Relaxed point defects in PbO2 (Pbcn)

Each is one defect in a periodic cell, named by the atoms that it adds and removes. Nearby atoms may have rearranged, and its site needn't be the most stable one. Unless it was free, the lattice is the bulk crystal's, which may come from another functional.

One interstitial Ag atom (AgO32Pb16), relaxed in r2SCAN with the lattice free:
49
Lattice="5.0999 6.033 5.5222 5.0999 -6.033 5.5222 5.1098 -6.033 -5.5311" pbc="T T T"
Pb 5.108 -4.941 -4.116
O 3.739 -3.596 -3.133
O 6.251 -5.422 -2.337
Pb 7.66 -4.113 -1.38
O 8.834 -8.403 -0.39
O 9.069 -5.422 -0.422
O 3.702 -2.501 -0.396
O 8.873 -2.432 -0.381
O 6.281 -6.667 0.38
O 6.501 -3.667 0.427
O 6.182 -0.709 0.446
O 1.224 -0.599 0.482
Pb 7.625 -8.011 1.378
Pb 5.123 -5.027 1.389
Pb 10.213 -4.941 1.357
Pb 2.586 -1.978 1.394
Pb 5.087 1.006 1.383
Pb 7.623 -2.023 1.463
O 8.986 -6.632 2.29
O 3.7 -3.677 2.33
O 9.011 -0.605 2.328
O 3.709 2.366 2.345
O 8.81 -3.632 2.365
O 3.929 -0.634 2.392
O 11.547 -8.465 3.144
O 6.355 -5.513 3.147
O 11.211 -5.285 3.233
O 6.442 -2.472 3.222
O 11.586 -2.37 3.153
O 6.291 0.547 3.161
Pb 9.991 -7.152 4.089
Ag 12.76 -6.705 4.143
Pb 7.655 -4.116 4.147
Pb 12.76 -3.913 4.143
Pb 10.183 -1.055 4.117
Pb 7.655 1.869 4.147
Pb 5.128 -1.055 4.177
O 8.955 -5.513 5.147
O 14.309 -5.285 5.052
O 8.868 -2.472 5.072
O 9.019 0.547 5.133
O 6.5 -3.632 5.929
O 6.472 2.436 5.905
O 11.61 -3.677 5.964
O 6.3 -0.605 5.966
Pb 7.688 -2.023 6.831
O 9.128 -0.709 7.848
O 11.608 -2.501 8.69
Pb 10.419 -1.119 9.728

One interstitial Li atom (LiO48Pb24), relaxed in r2SCAN with the lattice free:
73
Lattice="5.0549 -5.9876 5.4965 5.049 -5.9876 -5.4911 15.1559 -0.0001 0.0081" pbc="T T T"
Pb 15.126 -4.945 -4.155
Pb 5.081 -4.913 -4.109
Pb 10.058 -4.93 -4.148
O 8.897 -6.584 -3.17
O 13.997 -6.577 -3.153
O 3.709 -3.551 -3.181
O 8.725 -3.572 -3.171
O 19.016 -6.533 -3.122
O 13.832 -3.601 -3.043
O 11.435 -8.397 -2.356
O 21.534 -8.424 -2.367
O 11.239 -5.456 -2.393
O 16.555 -8.338 -2.337
O 6.194 -5.389 -2.312
O 16.237 -5.243 -2.262
Pb 12.637 -9.997 -1.378
Pb 17.664 -10.02 -1.38
Pb 22.722 -10.024 -1.355
Pb 10.061 -7.067 -1.383
Pb 20.213 -7.077 -1.364
Pb 15.172 -7.03 -1.369
Pb 12.456 -4.093 -1.358
Pb 17.836 -4.076 -1.381
Pb 7.575 -4.043 -1.382
Li 15.145 -3.767 -1.371
O 14.071 -5.249 -0.476
O 13.823 -2.413 -0.468
O 13.968 -11.38 -0.431
O 19.015 -11.394 -0.418
O 24.083 -11.354 -0.367
O 8.702 -8.38 -0.398
O 13.791 -8.351 -0.407
O 18.871 -8.425 -0.371
O 19.044 -5.457 -0.366
O 8.948 -5.38 -0.431
O 3.725 -2.415 -0.403
O 8.733 -2.402 -0.408
O 16.469 -3.598 0.312
O 16.535 -9.584 0.433
O 21.546 -9.563 0.425
O 11.449 -9.538 0.391
O 6.222 -6.569 0.406
O 16.314 -6.595 0.434
O 11.293 -6.526 0.36
O 6.408 -3.569 0.395
O 11.434 -3.552 0.435
O 1.161 -0.576 0.417
O 6.205 -0.576 0.39
O 11.28 -0.586 0.408
Pb 2.507 -1.955 1.344
Pb 12.677 -1.925 1.346
Pb 7.528 -7.92 1.404
Pb 12.61 -7.898 1.37
Pb 17.701 -7.94 1.401
Pb 5.069 -4.908 1.371
Pb 10.071 -4.933 1.373
Pb 15.177 -4.946 1.417
Pb 7.563 -1.915 1.369
O 8.927 -6.587 2.333
O 13.976 -6.561 2.342
O 19.045 -6.558 2.338
O 3.657 -3.597 2.317
O 8.747 -3.556 2.336
O 13.807 -3.571 2.336
O 11.452 -8.391 3.141
O 16.479 -8.407 3.149
O 6.239 -5.372 3.141
O 11.262 -5.383 3.137
O 21.534 -8.402 3.231
O 16.337 -5.416 3.182
Pb 10.112 -7.03 4.107
Pb 15.141 -7.049 4.13
Pb 20.203 -6.934 4.128

One interstitial Ni atom (NiO48Pb24, net moment 2 μB), relaxed in r2SCAN with the lattice free:
73
Lattice="5.0612 -6.0252 5.5218 5.0516 -6.0249 -5.5127 15.1716 0.0019 0.0132" pbc="T T T"
Pb 5.011 -4.99 -4.198
Pb 10.103 -5.028 -4.228
Pb 15.241 -4.962 -4.118
O 8.999 -6.651 -3.19
O 19.032 -6.648 -3.194
O 3.692 -3.62 -3.21
O 13.848 -3.584 -3.222
O 13.996 -6.58 -3.137
O 8.85 -3.688 -3.009
O 6.206 -5.54 -2.452
O 16.506 -8.502 -2.41
O 21.578 -8.457 -2.366
O 11.566 -8.382 -2.345
O 16.317 -5.421 -2.298
O 11.208 -5.215 -2.261
Pb 12.641 -10.089 -1.395
Pb 17.706 -10.082 -1.376
Pb 22.794 -10.043 -1.387
Pb 10.155 -7.099 -1.392
Pb 15.206 -7.147 -1.381
Pb 20.197 -7.124 -1.394
Pb 7.331 -4.156 -1.376
Pb 12.917 -4.125 -1.403
Pb 17.723 -4.074 -1.393
Ni 10.126 -3.762 -1.387
O 13.993 -11.49 -0.455
O 24.114 -11.456 -0.454
O 19.121 -5.406 -0.455
O 9.061 -5.223 -0.516
O 8.829 -2.411 -0.529
O 19.076 -11.397 -0.368
O 13.866 -8.506 -0.375
O 8.763 -8.398 -0.423
O 18.822 -8.427 -0.42
O 14.028 -5.541 -0.36
O 3.701 -2.432 -0.429
O 13.867 -2.437 -0.414
O 11.411 -3.681 0.238
O 6.279 -6.573 0.336
O 16.531 -9.648 0.422
O 21.6 -9.615 0.392
O 11.276 -6.668 0.43
O 16.368 -6.631 0.403
O 6.413 -3.589 0.445
O 16.555 -3.611 0.392
O 1.164 -0.606 0.375
O 6.267 -0.631 0.396
O 11.291 -0.601 0.428
O 11.547 -9.684 0.454
Pb 7.682 -1.966 1.338
Pb 12.648 -1.984 1.337
Pb 7.574 -7.972 1.365
Pb 12.693 -8.006 1.394
Pb 17.659 -7.993 1.405
Pb 5.034 -4.993 1.368
Pb 15.224 -4.955 1.366
Pb 2.53 -1.947 1.357
Pb 10.168 -5.03 1.453
O 19.076 -6.662 2.331
O 8.958 -6.64 2.336
O 14.045 -6.619 2.323
O 13.761 -3.663 2.284
O 3.721 -3.593 2.323
O 8.79 -3.626 2.326
O 11.467 -8.476 3.148
O 6.233 -5.416 3.138
O 16.394 -5.386 3.144
O 21.598 -8.455 3.156
O 11.331 -5.48 3.209
O 16.501 -8.44 3.281
Pb 10.118 -7.121 4.137
Pb 20.268 -7.073 4.115
Pb 15.191 -6.898 4.134

One interstitial B atom (BO48Pb24), relaxed in r2SCAN with the lattice free:
73
Lattice="5.0673 -6.0635 5.5933 5.0833 -5.9894 -5.5263 15.1761 -0.0415 -0.0218" pbc="T T T"
O 11.583 -6.525 -5.003
Pb 5.076 -4.931 -4.151
Pb 15.302 -4.976 -4.083
Pb 9.909 -4.905 -3.982
O 8.967 -6.674 -3.168
O 19.088 -6.595 -3.194
O 13.87 -3.661 -3.22
O 3.74 -3.548 -3.189
O 14.05 -6.608 -3.148
O 8.751 -3.447 -3.045
O 16.583 -8.374 -2.478
O 21.635 -8.465 -2.319
O 16.412 -5.468 -2.306
O 6.248 -5.38 -2.342
O 11.243 -5.44 -2.341
O 11.562 -8.435 -2.248
Pb 17.84 -9.963 -1.747
Pb 22.804 -10.15 -1.355
Pb 10.115 -7.108 -1.353
Pb 15.204 -7.127 -1.371
Pb 20.28 -7.078 -1.402
Pb 12.687 -4.142 -1.401
Pb 17.793 -4.087 -1.413
Pb 12.699 -10.114 -1.272
Pb 7.531 -4.038 -1.3
O 13.784 -2.396 -0.555
O 18.857 -8.502 -0.49
O 24.14 -11.525 -0.355
O 8.793 -8.47 -0.358
O 14.06 -5.492 -0.403
O 19.096 -5.479 -0.402
O 8.944 -5.424 -0.419
O 3.732 -2.396 -0.38
O 14.102 -11.485 -0.297
O 13.929 -8.519 -0.287
O 8.774 -2.453 -0.345
O 18.669 -11.469 -0.204
B 17.405 -11.468 0.349
O 11.173 -0.593 0.313
O 21.604 -9.683 0.429
O 11.304 -6.618 0.417
O 16.586 -3.703 0.379
O 11.51 -3.6 0.37
O 1.179 -0.608 0.433
O 16.759 -10.245 0.496
O 11.568 -9.668 0.534
O 16.345 -6.842 0.479
O 6.216 -6.632 0.459
O 6.419 -3.592 0.515
Pb 12.676 -1.87 1.22
Pb 10.14 -4.968 1.347
Pb 17.856 -8.057 1.402
Pb 7.596 -7.983 1.414
Pb 12.634 -7.942 1.438
Pb 15.279 -5.076 1.367
Pb 5.064 -4.988 1.445
Pb 2.491 -2.016 1.403
Pb 7.693 -2.114 1.522
O 13.947 -3.548 2.126
O 8.956 -6.604 2.34
O 19.104 -6.661 2.401
O 13.961 -6.564 2.444
O 3.684 -3.645 2.392
O 8.839 -3.676 2.483
O 16.572 -8.599 3.082
O 21.65 -8.511 3.209
O 6.257 -5.437 3.248
O 11.294 -5.404 3.186
O 11.519 -8.389 3.301
O 16.248 -5.469 3.282
Pb 15.193 -7.301 4.09
Pb 10.056 -7.098 4.126
Pb 20.308 -7.14 4.179

One interstitial S atom (O48Pb24S), relaxed in r2SCAN with the lattice free:
73
Lattice="5.0497 -6.0916 5.571 5.0768 -6.0783 -5.5814 15.2305 0.034 -0.0374" pbc="T T T"
Pb 10.039 -5.341 -4.219
Pb 5.1 -5.015 -4.217
Pb 15.345 -4.933 -4.25
O 14.027 -6.539 -3.348
O 8.942 -6.845 -3.173
O 19.208 -6.648 -3.209
O 3.744 -3.644 -3.245
O 21.673 -8.52 -2.425
O 11.284 -5.484 -2.401
O 6.36 -5.375 -2.438
O 16.384 -5.354 -2.424
O 11.592 -8.478 -2.334
O 16.659 -8.362 -2.25
O 11.345 -2.402 -2.188
Pb 15.114 -6.952 -1.556
Pb 22.864 -10.191 -1.462
Pb 20.499 -6.979 -1.488
Pb 17.836 -4.068 -1.464
Pb 12.657 -10.233 -1.445
Pb 17.606 -10.188 -1.445
Pb 10.151 -7.16 -1.375
Pb 7.725 -4.023 -1.447
Pb 12.488 -4.051 -1.299
O 24.239 -11.579 -0.512
O 8.792 -8.537 -0.454
O 9.035 -5.416 -0.476
O 19.232 -5.428 -0.507
O 13.991 -5.321 -0.508
O 13.78 -2.384 -0.469
O 19.114 -11.376 -0.432
O 3.746 -2.476 -0.429
O 8.776 -2.329 -0.436
O 14.03 -8.411 -0.288
O 19.097 -8.393 -0.004
O 11.522 -9.731 0.349
O 21.712 -9.683 0.34
O 16.263 -6.552 0.28
O 16.568 -3.576 0.286
O 16.467 -10.018 0.433
O 6.328 -6.654 0.391
O 11.317 -6.605 0.371
O 6.564 -3.656 0.396
O 6.203 -0.727 0.359
O 11.475 -3.591 0.549
O 1.216 -0.618 0.473
O 11.374 -0.534 0.459
Pb 12.51 -8.046 1.332
Pb 5.17 -4.97 1.311
Pb 15.205 -4.872 1.334
Pb 15.736 -8.279 1.371
S 18.549 -8.194 1.392
Pb 7.626 -8.087 1.36
Pb 10.089 -5.001 1.392
Pb 2.526 -2.088 1.367
Pb 7.618 -1.983 1.389
Pb 12.716 -1.932 1.44
O 19.255 -7.041 2.084
O 13.979 -9.723 2.197
O 18.97 -9.461 2.195
O 14.191 -6.88 2.241
O 8.966 -6.698 2.304
O 3.658 -3.8 2.29
O 8.817 -3.591 2.421
O 13.813 -3.631 2.412
O 21.698 -8.487 3.149
O 11.303 -5.553 3.141
O 11.536 -8.53 3.169
O 6.143 -5.514 3.178
O 16.342 -5.449 3.167
Pb 10.099 -7.202 4.101
Pb 20.37 -7.195 4.239
Pb 15.17 -6.971 4.312
O 8.915 -5.558 5.071

One interstitial Co atom (CoO48Pb24), relaxed in r2SCAN with the lattice free:
73
Lattice="5.0707 -6.052 5.5387 5.0497 -6.0497 -5.5169 15.1833 0.0022 0.0289" pbc="T T T"
Pb 10.051 -4.994 -4.174
Pb 15.151 -5.042 -4.218
Pb 5.097 -4.97 -4.108
O 14.055 -6.677 -3.181
O 8.905 -6.638 -3.16
O 3.684 -3.593 -3.214
O 8.736 -3.614 -3.183
O 19.031 -6.598 -3.107
O 13.993 -3.73 -2.857
O 11.439 -8.486 -2.354
O 21.549 -8.532 -2.403
O 11.258 -5.559 -2.437
O 16.631 -8.383 -2.288
O 6.169 -5.427 -2.28
O 16.195 -5.113 -2.173
O 16.375 -2.473 -2.151
Pb 12.662 -10.062 -1.362
Pb 22.767 -10.111 -1.36
Pb 10.083 -7.135 -1.365
Pb 15.183 -7.119 -1.37
Pb 7.594 -4.081 -1.383
Pb 12.338 -4.147 -1.363
Co 15.171 -3.777 -1.356
Pb 17.68 -10.111 -1.339
Pb 20.256 -7.173 -1.345
Pb 17.998 -4.127 -1.337
O 13.975 -2.468 -0.555
O 14.151 -5.116 -0.54
O 13.989 -11.476 -0.428
O 19.044 -11.526 -0.42
O 8.687 -8.45 -0.431
O 13.79 -8.4 -0.385
O 9.004 -5.407 -0.438
O 3.699 -2.401 -0.405
O 8.743 -2.429 -0.406
O 24.126 -11.431 -0.321
O 18.926 -8.538 -0.307
O 19.079 -5.571 -0.304
O 16.351 -3.723 0.152
O 11.464 -9.64 0.42
O 6.234 -6.669 0.43
O 11.34 -6.573 0.376
O 6.422 -3.618 0.401
O 1.157 -0.582 0.447
O 6.192 -0.6 0.402
O 11.331 -0.635 0.427
O 16.635 -9.72 0.545
O 21.595 -9.686 0.453
O 16.296 -6.671 0.455
O 11.473 -3.587 0.482
Pb 7.53 -8.039 1.408
Pb 12.609 -8 1.416
Pb 17.732 -7.964 1.422
Pb 5.109 -4.972 1.383
Pb 10.071 -5.002 1.408
Pb 12.737 -1.982 1.378
Pb 2.533 -1.926 1.365
Pb 7.566 -1.946 1.382
Pb 15.209 -5.038 1.506
O 3.588 -3.682 2.237
O 8.939 -6.702 2.352
O 14.002 -6.655 2.37
O 19.096 -6.614 2.377
O 8.763 -3.592 2.361
O 13.832 -3.628 2.374
O 11.463 -8.481 3.191
O 16.544 -8.47 3.191
O 16.381 -5.492 3.25
O 6.28 -5.4 3.164
O 11.268 -5.41 3.183
Pb 10.141 -7.077 4.14
Pb 15.163 -7.134 4.18
Pb 20.252 -6.89 4.189
